Relaxed surfaces of Zr2Ni (I4/mmm)

Miller indices refer to the conventional cell with roughly a = 3.2 Å, c = 10.8 Å. A slab's termination, or an adsorbate's site, needn't be the most stable one. Unless it was free, the lattice is the bulk crystal's, which may come from another functional.

A (001) slab (4 Ni and 8 Zr atoms), relaxed in r2SCAN:
12
Lattice="4.552 0 0 0 4.5687 0 0 0 23.5596" pbc="T T F"
Zr 0 0 7.507
Zr 2.276 2.284 7.507
Ni 2.276 0 8.721
Ni 0 2.284 8.721
Zr 0 0 10.642
Zr 2.276 2.284 10.642
Zr 2.276 0 12.917
Zr 0 2.284 12.917
Ni 0 0 14.839
Ni 2.276 2.284 14.839
Zr 2.276 0 16.053
Zr 0 2.284 16.053

A (103) slab (10 Ni and 20 Zr atoms), relaxed in r2SCAN:
30
Lattice="6.4493 0 0 1.63 7.206 0 0 0 24.7911" pbc="T T F"
Zr 3.216 4.977 7.511
Zr 6.44 4.977 7.511
Zr 3.214 0.693 7.575
Zr 6.439 0.693 7.575
Ni 1.604 2.862 7.977
Ni 4.829 2.862 7.977
Ni 1.597 0.601 9.542
Ni 4.822 0.601 9.542
Zr 3.215 2.94 10.002
Zr 6.439 2.94 10.002
Zr 1.607 5.634 10.036
Zr 4.831 5.634 10.036
Zr 3.199 0.778 12.177
Zr 6.424 0.778 12.177
Ni 3.213 5.754 12.396
Ni 6.437 5.754 12.396
Zr 1.596 3.525 12.614
Zr 4.821 3.525 12.614
Zr 1.581 1.363 14.789
Zr 4.805 1.363 14.789
Zr 1.594 5.874 14.755
Zr 4.819 5.874 14.755
Ni 3.198 3.701 15.249
Ni 6.423 3.701 15.249
Ni 3.191 1.44 16.814
Ni 6.416 1.44 16.814
Zr 1.582 3.61 17.216
Zr 4.806 3.61 17.216
Zr 3.21 6.532 17.28
Zr 6.434 6.532 17.28

A (110) slab (6 Ni and 12 Zr atoms), relaxed in r2SCAN:
18
Lattice="4.552 0 0 -2.276 5.3415 0 0 0 26.4216" pbc="T T F"
Zr 0 1.55 7.542
Zr 2.276 3.791 7.542
Ni 2.276 0 7.732
Ni 0 0 9.526
Zr 2.276 1.625 9.78
Zr 0 3.716 9.78
Ni 2.276 0 12.136
Zr 0 1.605 12.071
Zr 2.276 3.736 12.071
Ni 0 0 14.286
Zr 2.276 1.605 14.352
Zr 0 3.736 14.352
Zr 0 1.625 16.641
Zr 2.276 3.716 16.641
Ni 2.276 0 16.897
Ni 0 0 18.69
Zr 2.276 1.551 18.88
Zr 0 3.791 18.88

A (105) slab (12 Ni and 24 Zr atoms), relaxed in r2SCAN with the first 12 atoms held:
36
Lattice="6.4493 0 0 -1.5828 9.6705 0 0 0 24.8071" pbc="T T F"
Zr 1.618 6.356 11.062
Zr 4.843 6.356 11.062
Ni 0.012 8.589 11.513
Ni 3.236 8.589 11.513
Zr -0.012 1.151 11.964
Zr 3.213 1.151 11.964
Zr 1.606 3.668 12.843
Zr 4.831 3.668 12.843
Ni 0 5.901 13.294
Ni 3.225 5.901 13.294
Zr 1.618 8.133 13.745
Zr 4.843 8.133 13.745
Zr 0.005 2.381 7.432
Zr 3.23 2.381 7.432
Ni 1.619 4.219 8.293
Ni 4.844 4.219 8.293
Zr 0.005 6.387 8.413
Zr 3.23 6.387 8.413
Ni 1.617 1.604 9.218
Ni 4.841 1.604 9.218
Zr 1.643 9.089 9.332
Zr 4.868 9.089 9.332
Zr 0.004 3.768 10.279
Zr 3.229 3.768 10.279
Zr 1.591 1.051 14.528
Zr 4.815 1.051 14.528
Zr 1.593 5.4 15.475
Zr 4.818 5.4 15.475
Ni -0.022 3.215 15.59
Ni 3.203 3.215 15.59
Zr 0.006 8.102 16.394
Zr 3.231 8.102 16.394
Ni -0.025 0.599 16.514
Ni 3.2 0.599 16.514
Zr 1.59 2.438 17.375
Zr 4.814 2.438 17.375
